Relaxed crystal structures

MgNbFe4 (F-43m), relaxed in r2SCAN:
{"group": "F-43m", "cell": {"a": 6.869}, "sites": [["Mg", "4a", 0, 0, 0], ["Nb", "4c", 0.25, 0.25, 0.25], ["Fe", "16e", 0.6258, 0.6258, 0.6258]]}

MgNbFe4 (F-43m), relaxed in PBEsol:
{"group": "F-43m", "cell": {"a": 6.713}, "sites": [["Mg", "4a", 0, 0, 0], ["Nb", "4c", 0.25, 0.25, 0.25], ["Fe", "16e", 0.6252, 0.6252, 0.6252]]}

Mn6Si2B (P-62m), relaxed in r2SCAN:
{"group": "P-62m", "cell": {"a": 6.371, "c": 3.061}, "sites": [["Mn", "3f", 0.2411, 0, 0], ["Mn", "3g", 0.6031, 0, 0.5], ["Si", "2c", "1/3", "2/3", 0], ["B", "1b", 0, 0, 0.5]]}

Mn6Si2B (P-62m), relaxed in PBEsol:
{"group": "P-62m", "cell": {"a": 6.234, "c": 2.769}, "sites": [["Mn", "3f", 0.2462, 0, 0], ["Mn", "3g", 0.6141, 0, 0.5], ["Si", "2c", "1/3", "2/3", 0], ["B", "1b", 0, 0, 0.5]]}

MnCo5Ga4 (P4/mmm), relaxed in r2SCAN:
{"group": "P4/mmm", "cell": {"a": 2.887, "c": 14.03}, "sites": [["Mn", "1a", 0, 0, 0], ["Co", "1d", 0.5, 0.5, 0.5], ["Co", "2h", 0.5, 0.5, 0.1017], ["Co", "2h", 0.5, 0.5, 0.3012], ["Ga", "2g", 0, 0, 0.1981], ["Ga", "2g", 0, 0, 0.4]]}

MnCo5Ga4 (R-3m), relaxed in r2SCAN:
{"group": "R-3m", "cell": {"a": 4.041, "c": 24.767}, "sites": [["Mn", "3a", 0, 0, 0], ["Co", "6c", 0, 0, 0.1017], ["Ga", "6c", 0, 0, 0.2004], ["Co", "6c", 0, 0, 0.2983], ["Ga", "6c", 0, 0, 0.3969], ["Co", "3b", 0, 0, 0.5]]}

Y3MnAu5 (R-3), relaxed in r2SCAN:
{"group": "R-3", "cell": {"a": 8.513, "c": 18.156}, "sites": [["Y", "18f", 0.0104, 0.289, 0.0987], ["Mn", "6c", 0, 0, 0.3462], ["Au", "3a", 0, 0, 0], ["Au", "3b", 0, 0, 0.5], ["Au", "6c", 0, 0, 0.1992], ["Au", "18f", 0.004, 0.3863, 0.9367]]}
